Relaxed crystal structures

RbMnZrF7 (Cmcm), relaxed in r2SCAN+U:
{"group": "Cmcm", "cell": {"a": 6.669, "b": 10.956, "c": 8.311}, "sites": [["Rb", "4a", 0, 0, 0], ["Mn", "4c", 0, 0.3083, 0.25], ["Zr", "4c", 0, 0.6918, 0.25], ["F", "4c", 0, 0.505, 0.25], ["F", "8g", 0.1984, 0.1419, 0.25], ["F", "8g", 0.3171, 0.3487, 0.25], ["F", "8f", 0, 0.2982, 0.5061]]}

Mn(PF6)F (Imma), relaxed in r2SCAN+U:
{"group": "Imma", "cell": {"a": 7.36, "b": 10.787, "c": 6.316}, "sites": [["Mn", "4c", 0.25, 0.25, 0.25], ["P", "4a", 0, 0, 0], ["F", "4e", 0, 0.25, 0.3616], ["F", "8h", 0, 0.9885, 0.2491], ["F", "16j", 0.1579, 0.1071, 0.0134]]}

MnSiF6 (Pnn2), relaxed in r2SCAN+U:
{"group": "Pnn2", "cell": {"a": 4.775, "b": 4.737, "c": 8.612}, "sites": [["Mn", "2a", 0, 0, 0], ["Si", "2a", 0, 0, 0.3557], ["F", "4c", 0.164, 0.182, 0.2123], ["F", "4c", 0.1708, 0.1901, 0.492], ["F", "4c", 0.2369, 0.2597, 0.8565]]}

RbMnHfF7 (Cmcm), relaxed in r2SCAN+U:
{"group": "Cmcm", "cell": {"a": 6.648, "b": 10.934, "c": 8.29}, "sites": [["Rb", "4a", 0, 0, 0], ["Mn", "4c", 0, 0.3085, 0.25], ["Hf", "4c", 0, 0.6918, 0.25], ["F", "4c", 0, 0.5057, 0.25], ["F", "8g", 0.1994, 0.1419, 0.25], ["F", "8g", 0.3178, 0.3482, 0.25], ["F", "8f", 0, 0.2988, 0.5072]]}

RbMnAlF6 (Imma), relaxed in r2SCAN+U:
{"group": "Imma", "cell": {"a": 7.33, "b": 7.148, "c": 10.045}, "sites": [["Rb", "4e", 0, 0.25, 0.6401], ["Mn", "4c", 0.25, 0.25, 0.25], ["Al", "4a", 0, 0, 0], ["F", "4e", 0, 0.25, 0.3472], ["F", "4e", 0, 0.25, 0.9756], ["F", "16j", 0.1731, 0.0196, 0.1255]]}

MnThF6 (Pmn21), relaxed in r2SCAN+U:
{"group": "Pmn2_1", "cell": {"a": 6.978, "b": 6.165, "c": 4.737}, "sites": [["Th", "2a", 0, 0.1326, 0.059], ["Mn", "2a", 0, 0.6044, 0.4791], ["F", "2a", 0, 0.2645, 0.5886], ["F", "2a", 0, 0.807, 0.8385], ["F", "4b", 0.1864, 0.8963, 0.3489], ["F", "4b", 0.1865, 0.4319, 0.1514]]}

MnHfF6 (Pmn21), relaxed in r2SCAN+U:
{"group": "Pmn2_1", "cell": {"a": 6.668, "b": 5.68, "c": 4.705}, "sites": [["Hf", "2a", 0, 0.1153, 0.04], ["Mn", "2a", 0, 0.6126, 0.4702], ["F", "2a", 0, 0.2786, 0.662], ["F", "2a", 0, 0.7987, 0.8614], ["F", "4b", 0.1855, 0.9297, 0.3337], ["F", "4b", 0.1819, 0.3898, 0.1605]]}

MnSiF6 (R-3), relaxed in PBE+U:
{"group": "R-3", "cell": {"a": 5.236, "c": 13.363}, "sites": [["Mn", "3a", 0, 0, 0], ["Si", "3b", 0, 0, 0.5], ["F", "18f", 0.2755, 0.3753, 0.0928]]}
